Relaxed structures from a DFT study of interstitial H near the interface of amorphous HfO2 on amorphous InGaZn4O7

They can include metastable forms and reference structures, such as a clean host or a free molecule. Learned potentials proposed many of the starting structures, and made any amorphous part.

A periodic cell (Ga11HHf40In11O157Zn44, net moment 1 μB), relaxed in HSE06:
264
Lattice="11 0 0 0 11 0 0 0 26.5684" pbc="T T T"
O 4.391 8.617 0.103
O 10.94 7.116 0.534
O 2.952 6.473 0.633
In 1.47 2.521 0.851
O 6.764 8.971 0.906
O 9.71 9.498 0.867
Zn 7.339 7.108 1.105
Zn 0.143 10.801 1.051
O 6.164 5.556 1.299
Zn 5.899 1.797 1.423
Zn 2.867 8.376 1.421
O 1.88 9.988 1.377
O 1.283 4.482 1.456
O 5.163 10.983 1.495
In 7.979 10.505 1.569
O 10.862 1.587 2.01
Zn 4.418 6.026 1.966
Zn 3.318 0.075 2.143
Zn 10.166 7.915 2.18
O 7.813 1.435 2.264
O 2.621 1.871 2.467
Zn 5.53 9.154 2.504
O 5.378 3.251 2.552
O 8.889 4.122 2.668
Zn 6.909 4.372 2.689
Ga 9.295 2.361 2.757
O 8.424 7.241 2.773
O 4.216 7.817 2.851
Zn 1.465 5.179 3.207
O 3.449 5.43 3.601
O 0.105 6.513 3.647
O 7.045 9.958 3.563
Zn 0.979 1.854 3.72
In 3.734 3.223 3.728
O 10.259 9.171 3.904
O 3.979 10.579 3.991
In 9.041 5.698 4.114
Zn 5.778 0.233 4.389
O 1.722 3.539 4.422
Zn 8.21 8.67 4.42
O 9.953 1.877 4.489
O 7.088 4.881 4.603
Ga 3.614 7.056 4.59
O 2.177 8.353 4.574
Zn 10.135 10.939 4.72
Ga 0.391 7.951 4.774
O 5.021 2.086 5.014
O 1.269 0.304 5.088
Ga 2.732 10.031 5.158
Zn 6.372 3.373 5.494
O 8.28 7.189 5.663
O 5.056 7.41 5.669
O 10.052 4.958 5.848
Zn 1.053 4.679 5.912
Zn 9.567 3.061 6.09
Zn 6.519 6.156 6.056
O 8.894 10.404 6.105
O 2.385 6.09 6.263
O 6.007 10.865 6.383
O 0.069 7.931 6.579
Ga 1.177 1.335 6.65
Zn 4.66 1.33 6.745
O 7.773 2.422 6.729
Zn 5.367 8.991 6.742
Ga 7.69 0.512 6.933
O 0.458 2.981 6.923
O 5.376 4.543 6.885
O 3.297 9.504 6.868
In 9.473 6.548 7.311
O 2.848 1.128 7.4
Zn 10.15 9.552 7.371
Zn 3.708 5.296 7.489
Zn 1.99 7.646 7.541
O 0.121 0.266 7.723
O 7.67 5.521 7.991
In 6.604 3.665 8.407
O 6.35 8.359 8.361
O 5.23 2.053 8.476
Ga 2.669 10.458 8.45
O 7.731 0.262 8.745
Zn 0.641 3.876 8.716
O 10.719 5.589 8.735
O 9.405 8.402 8.814
O 1.501 9.066 8.849
O 2.606 4.15 8.899
O 3.487 6.892 8.864
Zn 3.322 2.361 9.198
Ga 0.241 0.91 9.447
Zn 4.632 8.357 9.439
Zn 5.745 0.53 9.512
In 6.745 6.466 9.579
O 4.194 10.255 9.585
O 2.045 0.766 9.83
O 10.68 2.578 9.819
In 7.695 9.359 9.835
O 5.354 4.917 10.039
In 10.981 8.942 10.271
Zn 8.233 1.38 10.431
O 7.36 3.143 10.415
O 10.143 10.843 10.421
In 3.313 5.506 10.451
Ga 10.293 5.92 10.457
O 6.048 7.975 10.849
O 8.439 6.115 10.875
O 4.056 2.119 11.045
O 6.834 0.064 11.051
O 0.461 7.158 11.153
Zn 5.557 3.382 11.356
In 3.326 10.988 11.498
Zn 8.441 4.247 11.623
O 8.771 8.931 11.632
O 10.428 4.556 11.716
Zn 10.788 2.627 11.77
O 1.623 9.804 11.952
O 2.281 4.629 12.089
O 3.731 6.883 12.14
Zn 2.079 7.953 12.191
O 9.085 1.629 12.313
Zn 9.463 10.665 12.259
Zn 2.752 2.706 12.388
Zn 8.362 7.265 12.519
Ga 5.197 7.952 12.537
O 4.688 9.715 12.599
Zn 6.123 0.097 12.824
O 1.048 1.821 12.972
Zn 0.559 5.459 13.078
O 5.143 4.064 13.185
H 7.671 9.342 13.23
O 3.868 0.939 13.431
O 6.577 7.127 13.492
O 8.209 4.142 13.575
Zn 3.485 5.168 13.609
Zn 1.079 10.846 13.69
O 6.559 1.739 13.837
O 1.409 7.131 13.809
Ga 8.307 2.311 13.896
O 9.572 6.645 13.917
O 10.243 9.978 13.893
Zn 6.509 5.119 13.957
O 7.309 9.865 13.966
Zn 10.757 8.121 14.335
O 2.954 3.188 14.393
O 10.932 4.26 14.648
Zn 4.074 10.271 14.617
Hf 4.81 2.293 14.717
O 4.531 8.229 14.82
O 2.204 9.725 14.918
Hf 1.133 2.679 14.978
O 9.351 1.554 15.218
Hf 9.279 5.227 15.358
Hf 8.82 10.397 15.395
O 3.113 5.765 15.46
Hf 2.572 7.718 15.46
O 1.004 0.846 15.596
O 7.25 5.859 15.645
Hf 6.429 7.755 15.643
O 4.769 0.721 16.042
O 8.406 8.427 16.026
O 5.082 3.796 16.084
O 8.183 3.734 16.249
O 0.637 7.964 16.181
O 7.514 0.473 16.498
O 10.26 10.018 16.636
O 1.816 3.311 16.8
Hf 1.328 10.291 16.892
O 5.877 9.126 17.037
Hf 3.364 4.629 17.143
O 9.788 6.057 17.123
O 5.394 6.602 17.059
O 2.882 8.796 17.234
Hf 8.705 2.062 17.283
Hf 6.597 4.697 17.415
Hf 10.075 8.052 17.463
Hf 5.844 0.096 17.674
O 1.951 0.716 18.091
O 10.23 3.523 18.07
Hf 4.445 7.954 18.238
O 10.172 1.039 18.293
O 2.973 6.248 18.305
O 7.232 2.905 18.369
Hf 0.9 2.318 18.512
O 4.872 4.288 18.52
O 0.295 9.405 18.661
O 7.678 5.827 18.753
O 8.713 8.692 18.884
O 7.541 0.377 18.954
O 4.731 9.902 18.978
O 5.085 1.499 19.214
O 2.318 3.821 19.186
Hf 9.554 5.118 19.2
O 0.288 6.864 19.312
Hf 9.37 10.613 19.581
O 5.636 7.446 19.844
Hf 4.177 3.237 20.099
Hf 1.841 5.688 20.079
Hf 7.662 7.706 20.298
Hf 7.211 2.01 20.358
O 8.657 3.655 20.396
Hf 1.069 8.78 20.378
O 0.647 2.008 20.514
O 2.771 7.583 20.585
O 2.394 10.315 20.575
Hf 4.351 10.987 20.568
O 10.956 4.682 20.719
O 8.997 1.14 20.843
O 8.993 6.424 20.924
O 5.884 3.433 21.109
O 10.885 10.355 21.059
O 3.332 1.672 21.198
O 3.544 4.984 21.186
O 8.367 9.524 21.261
O 6.173 0.51 21.406
Hf 10.037 2.75 21.564
Hf 4.692 7.41 21.683
Hf 1.579 0.716 21.857
O 4.705 9.464 21.906
O 10.96 8.003 22.056
O 6.712 8.009 22.156
O 1.399 5.96 22.297
Hf 10.215 5.907 22.469
O 7.811 2.534 22.645
O 5.739 5.905 22.623
Hf 6.587 10.055 22.732
O 10.836 1.171 22.935
Hf 9.888 9.873 22.854
O 1.719 3.261 22.964
Hf 6.532 4.09 22.973
O 1.632 9.735 23.022
Hf 2.936 4.687 23.136
O 10.287 3.96 23.183
O 8.266 5.505 23.422
O 3.553 7.289 23.354
Hf 1.526 7.721 23.47
O 8.285 10.901 23.541
O 4.61 3.502 23.625
O 2.343 1.001 23.797
O 8.832 8.287 23.778
Hf 7.109 7.092 24.095
O 5.732 0.594 24.204
Hf 0.537 2.466 24.496
O 10.941 6.731 24.456
O 6.059 8.899 24.492
Hf 7.743 1.514 24.645
O 10.78 9.677 24.738
Hf 4.055 1.896 24.846
O 2.437 5.69 24.842
Zn 9.139 4.145 24.886
O 7.185 3.589 24.952
Hf 1.844 10.435 25.032
O 9.534 2.109 25.082
O 5.592 6.118 25.229
O 2.138 8.408 25.282
Hf 3.901 7.158 25.463
O 2.402 2.914 25.597
Hf 9.843 8.11 25.645
O 3.677 0.037 25.738
O 10.986 4.113 25.72
O 8.184 7.012 25.898
O 0.806 0.9 26.04
Hf 5.562 10.185 26.063
O 7.296 0.371 26.287
O 5.135 2.594 26.345
Zn 5.91 4.406 26.259
Hf 1.087 5.645 26.399

A periodic cell (Ga11HHf40In11O157Zn44, charge -1), relaxed in HSE06:
264
Lattice="11 0 0 0 11 0 0 0 26.5684" pbc="T T T"
O 4.391 8.593 0.133
O 10.942 7.099 0.544
O 2.937 6.469 0.661
In 1.458 2.499 0.838
O 6.771 8.943 0.907
O 9.709 9.482 0.869
Zn 0.151 10.772 1.043
Zn 7.341 7.076 1.094
O 6.157 5.529 1.311
Zn 5.899 1.764 1.416
Zn 2.856 8.356 1.443
O 1.275 4.46 1.452
O 1.86 9.954 1.468
O 5.152 10.952 1.506
In 7.978 10.485 1.565
O 10.858 1.569 2.014
Zn 4.42 6.029 1.975
Zn 3.312 0.055 2.159
Zn 10.157 7.905 2.173
O 7.82 1.412 2.269
O 2.612 1.856 2.463
Zn 5.528 9.124 2.485
O 5.396 3.204 2.576
O 8.88 4.109 2.683
Zn 6.9 4.355 2.702
Ga 9.294 2.35 2.754
O 8.42 7.228 2.772
O 4.215 7.803 2.885
Zn 1.473 5.174 3.187
O 3.453 5.406 3.597
O 7.027 9.945 3.562
Zn 0.976 1.839 3.719
In 3.729 3.201 3.718
O 0.107 6.499 3.654
O 10.244 9.165 3.905
O 3.944 10.601 4.026
In 9.026 5.697 4.118
Zn 5.754 0.191 4.411
O 1.717 3.528 4.405
Zn 8.199 8.677 4.425
O 9.947 1.878 4.491
O 7.075 4.88 4.619
Ga 3.586 7.026 4.623
O 2.169 8.36 4.575
Zn 10.118 10.94 4.711
Ga 0.388 7.949 4.766
O 5.002 2.074 5.028
O 1.229 0.294 5.112
Ga 2.705 10.033 5.185
Zn 6.351 3.364 5.49
O 8.274 7.195 5.653
O 5.03 7.385 5.705
Zn 1.034 4.687 5.872
O 10.028 4.963 5.85
Zn 9.548 3.063 6.092
Zn 6.512 6.153 6.09
O 8.864 10.417 6.086
O 2.37 6.097 6.195
O 5.977 10.839 6.396
O 0.072 7.951 6.57
Ga 1.138 1.336 6.674
O 7.75 2.419 6.713
Zn 4.638 1.311 6.756
Zn 5.29 8.954 6.833
Ga 7.657 0.509 6.938
O 0.456 3.005 6.892
O 5.331 4.515 6.873
O 3.255 9.491 6.896
In 9.442 6.584 7.314
Zn 10.159 9.59 7.346
O 2.817 1.105 7.379
Zn 3.696 5.351 7.464
Zn 1.976 7.704 7.546
O 0.02 0.341 7.748
O 7.601 5.567 7.958
In 6.53 3.695 8.417
O 6.253 8.334 8.419
O 5.187 2.041 8.479
Ga 2.666 10.475 8.5
O 7.693 0.274 8.745
Zn 0.646 3.942 8.67
O 10.678 5.625 8.715
O 9.338 8.434 8.719
O 3.44 6.919 8.758
O 1.404 9.154 8.833
O 2.602 4.188 8.892
Zn 3.295 2.392 9.215
Ga 0.24 0.949 9.487
Zn 5.74 0.575 9.588
In 6.761 6.486 9.628
O 4.192 10.258 9.621
Zn 4.558 8.312 9.675
O 2.052 0.815 9.818
O 10.757 2.651 9.782
In 7.645 9.373 9.816
O 5.317 4.986 10.032
In 10.854 8.987 10.246
O 7.278 3.162 10.33
In 3.28 5.589 10.419
Zn 8.231 1.399 10.474
Ga 10.297 5.969 10.461
O 10.111 10.959 10.514
O 8.446 6.042 10.87
O 6.226 8.048 10.92
O 4.057 2.162 11.045
O 0.52 7.216 11.026
O 6.881 0.045 11.08
Zn 5.555 3.431 11.362
O 8.954 8.826 11.444
In 3.39 0.053 11.546
O 3.743 7.362 11.568
Zn 10.884 2.726 11.726
Zn 8.525 4.161 11.657
O 10.554 4.652 11.709
O 1.652 9.946 11.964
O 9.049 2.155 12.122
Zn 2.027 8.075 12.104
O 2.444 4.747 12.153
Zn 9.376 10.53 12.308
Zn 2.778 2.741 12.436
Zn 8.288 7.329 12.493
Ga 5.186 8.037 12.581
O 4.784 9.841 12.636
O 1.044 1.92 12.986
Zn 6.473 10.873 12.987
Zn 0.625 5.495 13.092
O 5.129 4.049 13.198
H 8.352 0.229 13.384
O 6.527 7.02 13.393
O 3.738 1.014 13.462
O 8.207 4.203 13.635
O 1.489 7.162 13.725
Zn 1.101 10.88 13.689
O 6.551 1.744 13.813
Ga 8.317 2.33 13.838
Zn 3.487 5.023 13.822
O 9.554 6.684 13.867
O 10.339 9.904 13.885
Zn 6.503 5.11 13.97
Zn 10.789 8.089 14.3
O 7.009 9.546 14.383
O 2.923 3.203 14.46
O 4.488 8.11 14.627
Zn 4.116 10.297 14.579
Hf 4.814 2.256 14.708
O 10.966 4.354 14.662
O 2.26 9.755 14.935
Hf 1.075 2.702 15.002
O 9.404 1.687 15.188
Hf 8.724 10.355 15.241
Hf 9.267 5.285 15.332
Hf 2.585 7.736 15.426
O 3.033 5.762 15.545
Hf 6.484 7.853 15.506
O 0.988 0.848 15.571
O 7.251 5.924 15.636
O 4.798 0.69 16.016
O 8.477 8.37 16.037
O 5.067 3.793 16.073
O 0.635 7.991 16.137
O 8.197 3.82 16.297
O 7.569 0.485 16.487
O 10.196 10.062 16.586
O 1.806 3.293 16.834
Hf 1.269 10.273 16.835
O 5.345 6.544 17.041
O 5.846 9.082 16.998
O 9.808 6.068 17.147
Hf 8.749 2.08 17.197
Hf 3.362 4.61 17.199
O 2.884 8.726 17.222
Hf 6.586 4.723 17.381
Hf 10.021 8.091 17.383
Hf 5.878 0.046 17.645
O 1.908 0.673 18.071
O 10.261 3.521 18.068
Hf 4.462 7.903 18.203
O 10.142 1.048 18.31
O 7.233 2.821 18.317
O 2.988 6.203 18.402
Hf 0.9 2.287 18.524
O 4.89 4.235 18.537
O 0.258 9.386 18.628
O 7.67 5.802 18.772
O 8.715 8.636 18.895
O 7.499 0.244 18.978
O 4.751 9.863 18.958
O 5.093 1.459 19.212
O 2.333 3.77 19.226
Hf 9.554 5.092 19.184
O 0.353 6.849 19.419
Hf 9.367 10.575 19.544
O 5.626 7.402 19.851
Hf 4.191 3.191 20.11
Hf 1.86 5.646 20.128
Hf 7.202 1.95 20.276
Hf 7.657 7.651 20.288
Hf 1.045 8.716 20.341
O 8.641 3.602 20.366
O 0.628 1.968 20.53
O 2.392 10.266 20.549
Hf 4.352 10.931 20.547
O 10.933 4.64 20.735
O 2.745 7.547 20.69
O 8.971 1.084 20.829
O 8.991 6.379 20.933
O 10.877 10.3 21.042
O 5.907 3.362 21.119
O 3.328 1.619 21.186
O 3.587 4.957 21.218
O 8.361 9.478 21.276
O 6.165 0.475 21.41
Hf 9.993 2.699 21.563
Hf 4.693 7.357 21.683
Hf 1.575 0.662 21.827
O 4.707 9.415 21.901
O 10.959 7.96 22.07
O 6.712 7.961 22.16
O 1.404 5.9 22.333
Hf 10.232 5.856 22.456
O 7.877 2.505 22.68
O 5.764 5.855 22.651
Hf 6.593 10.014 22.709
Hf 9.88 9.829 22.832
O 10.84 1.119 22.937
O 1.756 3.244 22.984
Hf 6.558 4.034 22.966
O 1.639 9.704 23.009
O 10.309 3.904 23.189
Hf 2.976 4.662 23.164
O 8.289 5.458 23.436
O 3.571 7.224 23.375
Hf 1.546 7.691 23.443
O 4.638 3.456 23.634
O 8.282 10.851 23.554
O 2.347 0.97 23.78
O 8.836 8.239 23.781
Hf 7.111 7.047 24.089
O 5.733 0.566 24.219
Hf 0.55 2.438 24.474
O 10.974 6.702 24.477
O 6.057 8.861 24.499
Hf 7.763 1.476 24.643
O 10.781 9.644 24.729
Hf 4.059 1.854 24.843
Zn 9.146 4.103 24.88
O 2.474 5.638 24.886
O 7.184 3.548 24.964
Hf 1.836 10.407 24.997
O 9.546 2.069 25.102
O 5.596 6.098 25.257
O 2.154 8.387 25.264
Hf 3.903 7.135 25.481
O 2.404 2.866 25.596
Hf 9.852 8.075 25.631
O 10.995 4.079 25.725
O 3.669 10.993 25.735
O 8.193 6.975 25.902
O 0.815 0.859 26.044
Hf 5.56 10.154 26.053
O 7.282 0.353 26.303
Zn 5.901 4.375 26.254
O 5.113 2.57 26.362
Hf 1.081 5.627 26.391

A periodic cell (Ga11HHf40In11O157Zn44, net moment 1 μB), relaxed in HSE06:
264
Lattice="11 0 0 0 11 0 0 0 26.5684" pbc="T T T"
O 4.389 8.616 0.083
O 10.942 7.123 0.537
O 2.95 6.47 0.617
In 1.489 2.529 0.846
O 6.757 8.974 0.907
O 9.706 9.504 0.877
Zn 7.336 7.113 1.11
Zn 0.137 10.81 1.051
O 6.161 5.561 1.303
Zn 5.896 1.8 1.429
O 1.287 4.488 1.446
Zn 2.866 8.38 1.404
O 1.878 9.993 1.355
O 5.164 10.984 1.498
In 7.972 10.508 1.574
O 10.868 1.597 2.004
Zn 4.412 6.03 1.962
Zn 3.316 0.074 2.137
Zn 10.164 7.919 2.185
O 7.814 1.439 2.267
O 2.626 1.873 2.462
Zn 5.526 9.156 2.509
O 5.384 3.252 2.563
O 8.891 4.126 2.665
Zn 6.91 4.376 2.69
Ga 9.298 2.366 2.752
O 8.422 7.245 2.775
O 4.206 7.821 2.841
Zn 1.462 5.18 3.201
O 3.445 5.432 3.595
O 0.104 6.514 3.645
O 7.041 9.959 3.565
Zn 0.98 1.855 3.717
In 3.734 3.227 3.731
O 10.261 9.172 3.905
O 3.975 10.577 3.987
In 9.04 5.701 4.114
Zn 5.772 0.235 4.388
O 1.72 3.542 4.415
Zn 8.21 8.677 4.429
O 9.955 1.878 4.484
O 7.089 4.88 4.605
Ga 3.609 7.056 4.587
O 2.175 8.355 4.571
Zn 10.137 10.941 4.719
Ga 0.391 7.95 4.774
O 5.016 2.085 5.017
O 1.269 0.306 5.086
Ga 2.731 10.031 5.159
Zn 6.371 3.371 5.492
O 8.28 7.19 5.663
O 5.057 7.411 5.658
O 10.052 4.957 5.845
Zn 1.052 4.68 5.909
Zn 9.567 3.06 6.087
Zn 6.518 6.154 6.056
O 8.893 10.399 6.099
O 2.386 6.091 6.261
O 6.004 10.861 6.38
Ga 1.177 1.333 6.65
O 0.07 7.93 6.578
Zn 4.66 1.326 6.749
O 7.773 2.418 6.725
Zn 5.363 8.987 6.74
Ga 7.688 0.507 6.928
O 0.46 2.981 6.919
O 5.374 4.54 6.885
O 3.293 9.499 6.869
In 9.472 6.547 7.31
O 2.847 1.122 7.4
Zn 10.153 9.551 7.368
Zn 3.706 5.294 7.487
Zn 1.988 7.646 7.546
O 0.115 0.269 7.72
O 7.669 5.516 7.985
In 6.606 3.659 8.405
O 6.348 8.352 8.356
O 5.231 2.048 8.479
Ga 2.668 10.453 8.454
O 7.728 0.255 8.74
Zn 0.645 3.871 8.713
O 10.72 5.582 8.726
O 9.4 8.399 8.804
O 2.609 4.147 8.898
O 3.488 6.891 8.864
O 1.491 9.069 8.852
Zn 3.323 2.358 9.2
Ga 0.244 0.908 9.446
Zn 4.634 8.355 9.44
Zn 5.75 0.527 9.519
In 6.746 6.463 9.573
O 4.195 10.252 9.586
O 2.046 0.766 9.83
O 10.683 2.576 9.819
In 7.696 9.354 9.83
O 5.359 4.912 10.04
In 10.963 8.94 10.276
Zn 8.252 1.367 10.427
O 7.364 3.127 10.409
O 10.139 10.853 10.425
In 3.318 5.503 10.45
Ga 10.299 5.91 10.45
O 6.059 7.977 10.848
O 8.443 6.105 10.862
O 4.059 2.113 11.047
O 6.851 0.052 11.051
O 0.471 7.149 11.136
Zn 5.562 3.373 11.353
In 3.327 10.987 11.501
Zn 8.444 4.236 11.611
O 8.812 8.921 11.61
O 10.431 4.548 11.709
Zn 10.787 2.618 11.773
O 1.622 9.803 11.951
O 2.286 4.624 12.085
O 3.737 6.888 12.133
Zn 2.076 7.949 12.174
O 9.088 1.617 12.322
Zn 9.466 10.655 12.276
Zn 2.752 2.699 12.391
Zn 8.369 7.265 12.497
Ga 5.2 7.958 12.538
O 4.701 9.726 12.593
Zn 6.149 0.087 12.828
O 1.047 1.811 12.976
Zn 0.563 5.453 13.069
O 5.141 4.059 13.181
H 7.671 9.314 13.292
O 3.853 0.941 13.438
O 6.593 7.135 13.479
O 8.202 4.127 13.559
Zn 3.482 5.159 13.61
Zn 1.081 10.84 13.692
O 6.556 1.731 13.84
O 1.416 7.125 13.796
Ga 8.307 2.295 13.904
Zn 6.506 5.123 13.935
O 9.58 6.634 13.887
O 10.245 9.966 13.916
O 7.313 9.865 14.004
Zn 10.756 8.102 14.345
O 2.949 3.189 14.393
O 10.934 4.247 14.633
Zn 4.081 10.275 14.613
Hf 4.807 2.294 14.716
O 4.549 8.233 14.799
O 2.209 9.727 14.91
Hf 1.13 2.668 14.981
O 9.359 1.55 15.227
Hf 9.268 5.212 15.317
Hf 2.59 7.719 15.434
Hf 8.849 10.361 15.443
O 3.12 5.765 15.46
O 0.997 0.837 15.614
O 7.238 5.853 15.624
Hf 6.452 7.76 15.635
O 4.776 0.721 16.043
O 8.415 8.407 16.021
O 5.072 3.794 16.089
O 8.17 3.725 16.229
O 0.657 7.941 16.172
O 7.535 0.457 16.52
O 10.28 9.976 16.703
O 1.82 3.305 16.801
Hf 1.345 10.272 16.897
O 5.886 9.126 17.043
Hf 3.359 4.638 17.147
O 9.764 6.024 17.072
O 5.403 6.607 17.053
O 2.914 8.795 17.202
Hf 8.716 2.071 17.275
Hf 6.6 4.705 17.401
Hf 10.155 7.977 17.52
Hf 5.846 0.097 17.675
O 1.952 0.701 18.106
O 10.229 3.507 18.062
Hf 4.46 7.964 18.225
O 10.17 1.025 18.303
O 2.969 6.261 18.32
O 7.24 2.91 18.362
Hf 0.901 2.308 18.508
O 4.876 4.311 18.516
O 7.686 5.844 18.738
O 0.42 9.308 18.68
O 8.759 8.685 18.896
O 7.522 0.37 18.978
O 4.72 9.917 18.985
O 5.095 1.519 19.217
O 2.31 3.834 19.181
Hf 9.567 5.123 19.175
O 0.18 6.716 19.178
Hf 9.342 10.623 19.593
O 5.629 7.449 19.844
Hf 4.181 3.267 20.095
Hf 1.807 5.692 20.068
Hf 7.665 7.701 20.284
Hf 7.209 2.033 20.355
O 8.651 3.662 20.401
O 0.636 2.033 20.513
Hf 1.127 8.885 20.458
Hf 4.378 0.024 20.578
O 2.732 7.585 20.613
O 2.415 10.39 20.627
O 10.94 4.685 20.738
O 8.984 1.155 20.85
O 8.975 6.419 20.931
O 5.884 3.457 21.11
O 10.871 10.401 21.06
O 3.354 1.717 21.203
O 3.512 4.977 21.195
O 8.355 9.535 21.267
O 6.181 0.536 21.427
Hf 10.021 2.769 21.57
Hf 4.696 7.414 21.687
Hf 1.588 0.807 21.883
O 4.726 9.473 21.891
O 10.961 7.994 22.037
O 6.719 8.001 22.15
O 1.384 5.94 22.306
Hf 10.194 5.913 22.472
O 5.729 5.912 22.628
O 7.808 2.553 22.658
Hf 6.615 10.046 22.713
O 1.68 3.186 22.919
Hf 9.913 9.889 22.87
O 10.827 1.175 22.959
Hf 6.515 4.098 22.983
O 1.57 9.728 23.009
Hf 2.884 4.634 23.127
O 10.274 3.968 23.199
O 8.255 5.509 23.433
O 3.557 7.333 23.357
Hf 1.524 7.703 23.466
O 8.294 10.911 23.543
O 4.587 3.502 23.621
O 2.38 0.973 23.801
O 8.842 8.295 23.777
Hf 7.111 7.103 24.099
O 5.726 0.617 24.22
Hf 0.497 2.474 24.519
O 10.935 6.741 24.46
O 6.08 8.919 24.483
Hf 7.733 1.516 24.646
O 2.423 5.697 24.811
O 10.766 9.705 24.767
Hf 4.061 1.891 24.855
Zn 9.114 4.161 24.896
O 7.164 3.59 24.962
Hf 1.839 10.433 25.036
O 9.516 2.12 25.111
O 5.596 6.126 25.23
O 2.124 8.408 25.278
Hf 3.898 7.154 25.45
O 2.381 2.937 25.564
O 10.965 4.132 25.723
Hf 9.841 8.121 25.653
O 3.671 0.041 25.759
O 8.183 7.023 25.902
O 0.809 0.912 26.038
Hf 5.561 10.19 26.063
O 7.292 0.377 26.293
Zn 5.899 4.413 26.269
O 5.106 2.61 26.367
Hf 1.083 5.655 26.391
